Relaxed structures: I41/a CaMoO4(112) on Pnma YCuS2(100)

2 cells of CaMoO4(112) on 4 of YCuS2(100), with [1-10] along [011]; the film is strained by +3.2% and −4.5% in the plane and +1.3% along its normal. The learned potential PET-MAD placed the film on the substrate, for up to three pairs of terminations. DFT then relaxed up to 6 Å on each side of the interface, with the rest of the substrate held and the rest of the film rigid, and the same atoms of each slab alone.

The interface (24 Ca, 24 Cu, 24 Mo, 96 O, 48 S and 24 Y atoms), relaxed in r2SCAN+rVV10:
240
Lattice="3.9301 6.2292 0 -11.7902 6.2292 0 0 0 51.84" pbc="T T F"
S -8.839 4.713 6.62
S -4.909 4.713 6.62
S -0.979 4.713 6.62
S 2.951 4.713 6.62
Y -10.805 6.043 7.676
Y -6.875 6.043 7.676
Y -2.945 6.043 7.676
Y 0.985 6.043 7.676
Cu -4.9 3.857 8.724
Cu -0.97 3.857 8.724
Cu -8.83 10.087 8.724
Cu -4.9 10.087 8.724
S -0.983 1.51 8.827
S -8.843 7.739 8.827
S -4.913 7.739 8.827
S -0.983 7.739 8.827
S -6.875 4.642 9.937
S -2.945 4.642 9.937
S 0.985 4.642 9.937
S -6.875 10.871 9.937
Cu -2.947 2.311 9.951
Cu 0.983 2.311 9.951
Cu -6.877 8.54 9.951
Cu -2.947 8.54 9.951
Y -8.842 6.207 11.16
Y -4.912 6.207 11.16
Y -0.982 6.207 11.16
Y 2.948 6.207 11.16
S -10.808 7.721 12.093
S -6.878 7.72 12.093
S -2.948 7.72 12.093
S 0.982 7.72 12.093
S -4.913 4.606 13.324
S -0.983 4.606 13.324
S -8.843 10.835 13.324
S -4.913 10.835 13.324
Y -2.948 3.086 14.264
Y 0.982 3.086 14.264
Y -6.878 9.316 14.264
Y -2.948 9.316 14.264
Cu -8.843 5.463 15.44
Cu -4.913 5.463 15.44
Cu -0.982 5.463 15.44
Cu 2.948 5.463 15.44
S -0.983 1.57 15.544
S -8.843 7.799 15.544
S -4.913 7.799 15.544
S -0.982 7.799 15.544
S -6.878 4.659 16.572
S -2.948 4.659 16.572
S 0.983 4.659 16.572
S -6.878 10.888 16.572
Cu -10.808 6.995 16.676
Cu -6.878 6.995 16.676
Cu -2.948 6.995 16.676
Cu 0.983 6.995 16.676
Y -4.913 3.143 17.851
Y -0.982 3.143 17.851
Y -8.843 9.372 17.851
Y -4.913 9.372 17.851
S -2.948 1.623 18.792
S 0.983 1.623 18.792
S -6.878 7.852 18.792
S -2.948 7.852 18.792
S -8.843 4.738 20.022
S -4.913 4.738 20.022
S -0.983 4.738 20.022
S 2.948 4.738 20.022
Y -10.791 6.254 20.948
Y 0.982 6.254 20.943
Y -6.885 6.267 20.97
Y -2.962 6.261 20.969
Cu -0.962 3.93 22.141
Cu -8.783 10.091 22.126
S -0.992 1.564 22.174
Cu -4.938 3.939 22.15
S -4.957 7.779 22.23
S -0.969 7.804 22.17
Cu -4.894 10.136 22.151
S -8.829 7.738 22.288
Cu 0.992 2.458 22.987
Cu -2.938 2.433 23.062
Cu -2.941 8.685 23.094
S -2.981 4.705 23.348
S -6.898 4.779 23.316
S 1.023 4.775 23.289
Cu -6.877 8.601 23.303
S -6.837 10.95 23.29
Y 3.101 6.24 24.541
Y -1.019 6.251 24.57
Y -4.99 6.294 24.655
Y -8.902 6.22 24.835
S 0.916 1.874 25.211
S -3.022 7.806 25.171
S -2.854 1.573 25.323
S -6.974 7.951 25.503
O -4.695 10.555 26.048
O -8.057 12.006 26.648
O -0.763 5.965 26.674
O -5.746 3.142 27.093
O -4.814 5.811 27.066
O -3.011 3.677 27.239
O -9.306 6.481 27.26
Mo -10.935 7.034 27.648
Mo 0.912 6.968 27.565
Ca -0.76 3.975 27.844
Mo -4.573 4.156 27.833
Ca -2.497 7.21 27.793
Mo -4.701 10.257 27.785
O 1.084 2.558 27.947
Ca -8.676 10.113 27.916
O -1.492 1.575 28.023
O 1.326 5.319 28.047
Ca -6.506 7.128 28.026
O -4.423 8.526 28.028
O -6.337 10.378 28.49
O -7.366 5.007 28.61
O -0.29 7.662 28.659
O -2.334 5.295 29.185
O -8.198 8.222 29.19
O -11.231 6.555 29.354
O -4.796 3.975 29.613
O 0.045 4.014 30.153
O -5.689 7.07 30.152
O -2.825 7.596 30.295
O -8.86 10.52 30.3
O 1.372 6.617 30.683
O -4.578 9.739 30.696
Ca -0.559 1.772 30.91
Ca -6.464 4.924 30.938
Mo -2.472 5.014 30.934
Mo -8.429 8.091 30.943
Ca -6.48 11.132 30.893
Mo 1.378 4.877 30.959
Mo -4.413 8.004 30.975
Ca -0.483 8.123 30.956
O -2.386 3.249 31.147
O -8.329 6.345 31.186
O -10.064 8.454 31.575
O -4.016 5.485 31.681
O -1.166 5.894 31.768
O -7.139 8.987 31.781
O 3.783 6.128 32.285
O -2.112 9.242 32.285
O 1.245 4.679 32.722
O -4.65 7.793 32.722
O 0.344 8.024 33.248
O -5.551 11.138 33.248
O -0.74 2.251 33.369
O -6.635 5.365 33.369
O -2.392 4.449 33.813
O -8.287 7.564 33.813
Mo 3.602 5.915 34.049
Mo -2.293 9.029 34.049
Mo -2.305 2.705 34.084
Ca 1.641 2.759 34.071
Mo -8.2 5.819 34.084
Ca -4.255 5.873 34.071
Ca -0.344 5.859 34.061
Ca -6.239 8.974 34.061
O -2.21 7.284 34.322
O -8.105 10.399 34.322
O 2.036 6.372 34.759
O -3.859 9.486 34.759
O -4.943 3.709 34.889
O -10.838 6.824 34.889
O 0.061 3.942 35.412
O -5.834 7.056 35.412
O -2.478 2.493 35.849
O -8.373 5.607 35.849
O -3.378 5.838 36.375
O -9.273 8.952 36.375
O -0.533 6.293 36.496
O -6.428 9.408 36.496
O -2.184 8.492 36.94
O -8.079 11.607 36.94
Ca -4.066 3.673 37.188
Mo -0.12 3.729 37.176
Mo -2.097 6.748 37.211
Ca -9.961 6.788 37.188
Mo -6.015 6.843 37.176
Ca 1.848 6.802 37.198
Mo -7.992 9.862 37.211
Ca -4.047 9.916 37.198
O -0.037 1.983 37.449
O -5.932 5.098 37.449
O -1.686 4.186 37.886
O -7.581 7.3 37.886
O 1.16 4.638 38.016
O -4.735 7.752 38.016
O 0.268 7.984 38.539
O -5.627 11.099 38.539
O -2.27 6.536 38.976
O -8.165 9.65 38.976
O 2.714 6.79 39.508
O -3.181 9.905 39.508
O -4.253 4.087 39.638
O -10.148 7.201 39.638
O -0.024 3.183 40.112
O -5.919 6.298 40.112
Ca 2.038 4.59 40.346
Ca -3.858 7.704 40.346
Mo 0.103 7.791 40.292
Mo -5.793 10.906 40.292
Mo 0.076 1.437 40.355
Mo -5.819 4.551 40.355
Ca -1.862 4.67 40.359
Ca -7.757 7.785 40.359
O 0.211 6.056 40.571
O -5.684 9.17 40.571
O -1.486 8.208 40.989
O -7.382 11.323 40.989
O -2.551 2.494 41.114
O -8.446 5.608 41.114
O -3.496 5.767 41.694
O -9.391 8.881 41.694
O -0.153 1.181 42.11
O -6.048 4.295 42.11
O -1.058 4.703 42.689
O -6.953 7.817 42.689
O 1.955 5.166 42.761
O -3.94 8.28 42.761
Ca -1.715 2.599 43.276
Ca -7.61 5.713 43.276
O 0.277 7.325 43.253
Ca -1.636 8.534 43.318
O -5.618 10.439 43.253
Ca -7.531 11.649 43.318
Mo 0.347 5.539 43.493
Mo -3.699 5.584 43.476
Mo -9.594 8.699 43.476
Mo -5.548 8.654 43.493
O -3.624 3.841 43.89
O -9.519 6.955 43.89
O 0.583 2.97 43.989
O -5.312 6.084 43.989
O -2.484 6.537 44.309
O -8.379 9.652 44.309
O 0.404 5.387 45.178
O -5.491 8.502 45.178

The strained slab of I41/a CaMoO4(112) alone (24 Ca, 24 Mo and 96 O atoms), relaxed in r2SCAN+rVV10:
144
Lattice="3.9301 6.2292 0 -11.7902 6.2292 0 0 0 33.6" pbc="T T F"
O 1.115 7.253 7.266
O -4.78 10.367 7.266
O -1.901 9.219 8.132
O -7.796 12.333 8.133
O -3.001 3.429 8.456
O -8.896 6.543 8.456
O 1.204 2.559 8.56
O -4.691 5.674 8.56
Mo -4.612 3.929 8.972
Mo -10.507 7.043 8.972
Mo 1.17 7.1 8.951
Mo -4.725 10.215 8.951
Ca -0.702 3.812 9.149
Ca -6.597 6.926 9.149
Ca -2.746 7.213 9.111
Ca -8.641 10.327 9.111
O 1.242 5.311 9.193
O -4.653 8.426 9.193
O -0.445 7.467 9.676
O -6.34 10.582 9.676
O -1.359 1.711 9.76
O -7.254 4.826 9.76
O -2.271 5.223 10.324
O -8.166 8.338 10.324
O -4.815 3.746 10.754
O -10.711 6.861 10.754
O 0.124 3.91 11.316
O -5.771 7.025 11.317
O -2.9 7.535 11.444
O -8.795 10.649 11.444
O 1.296 6.577 11.852
O -4.599 9.691 11.852
Ca -0.559 1.735 12.075
Ca -6.454 4.85 12.075
Mo 1.404 4.841 12.136
Mo -2.501 4.972 12.079
Mo -4.491 7.956 12.136
Ca -0.528 8.041 12.087
Mo -8.396 8.086 12.079
Ca -6.423 11.156 12.087
O -2.397 3.226 12.328
O -8.292 6.34 12.328
O -4.067 5.441 12.794
O -9.962 8.555 12.794
O -1.204 5.842 12.927
O -7.099 8.957 12.927
O 3.783 6.101 13.455
O -2.112 9.216 13.455
O 1.245 4.652 13.892
O -4.65 7.767 13.892
O 0.345 7.997 14.418
O -5.55 11.112 14.418
O -0.74 2.224 14.539
O -6.635 5.339 14.539
O -2.391 4.423 14.983
O -8.286 7.538 14.983
Ca 1.641 2.732 15.241
Ca -4.254 5.847 15.241
Ca -0.343 5.833 15.231
Mo 3.603 5.888 15.219
Ca -6.239 8.948 15.231
Mo -2.292 9.003 15.219
Mo -2.304 2.678 15.254
Mo -8.199 5.793 15.254
O -2.209 7.258 15.492
O -8.104 10.372 15.492
O 2.037 6.345 15.929
O -3.858 9.46 15.929
O -4.942 3.683 16.059
O -10.837 6.797 16.059
O 0.061 3.915 16.582
O -5.834 7.03 16.582
O -2.477 2.466 17.019
O -8.372 5.581 17.019
O -3.377 5.811 17.545
O -9.272 8.926 17.545
O -0.532 6.267 17.666
O -6.427 9.382 17.666
O -2.183 8.466 18.11
O -8.079 11.581 18.11
Mo -0.119 3.702 18.346
Mo -6.014 6.817 18.346
Ca -4.066 3.647 18.358
Mo -2.097 6.721 18.381
Ca -9.961 6.761 18.358
Ca 1.849 6.775 18.368
Mo -7.992 9.836 18.381
Ca -4.046 9.89 18.368
O -0.036 1.957 18.619
O -5.931 5.072 18.619
O -1.686 4.159 19.056
O -7.581 7.274 19.056
O 1.161 4.611 19.186
O -4.734 7.726 19.186
O 0.269 7.958 19.709
O -5.626 11.073 19.709
O -2.269 6.509 20.146
O -8.164 9.624 20.146
O 2.714 6.764 20.678
O -3.181 9.878 20.678
O -4.252 4.06 20.808
O -10.148 7.175 20.808
O -0.024 3.157 21.282
O -5.919 6.271 21.282
Mo 0.076 1.41 21.525
Mo -5.819 4.525 21.525
Ca -1.861 4.644 21.529
Ca 2.038 4.563 21.516
Ca -3.857 7.678 21.516
Ca -7.756 7.758 21.529
Mo 0.103 7.765 21.462
Mo -5.792 10.879 21.462
O 0.212 6.029 21.741
O -5.683 9.144 21.741
O -1.486 8.182 22.159
O -7.381 11.296 22.159
O -2.55 2.467 22.284
O -8.445 5.582 22.284
O -3.495 5.74 22.864
O -9.391 8.855 22.864
O -0.152 1.154 23.28
O -6.047 4.269 23.28
O -1.057 4.676 23.86
O 1.956 5.139 23.931
O -6.952 7.791 23.86
O -3.94 8.254 23.931
Ca -1.714 2.572 24.446
Ca -7.609 5.687 24.446
O 0.278 7.298 24.423
O -5.618 10.413 24.423
Ca -1.635 8.508 24.488
Ca -7.53 11.622 24.488
Mo -3.699 5.558 24.646
Mo -9.594 8.672 24.646
Mo 0.348 5.512 24.663
Mo -5.547 8.627 24.663
O -3.623 3.814 25.061
O -9.519 6.929 25.061
O 0.583 2.943 25.159
O -5.312 6.058 25.159
O -2.483 6.511 25.48
O -8.378 9.625 25.48
O 0.404 5.361 26.348
O -5.491 8.475 26.348
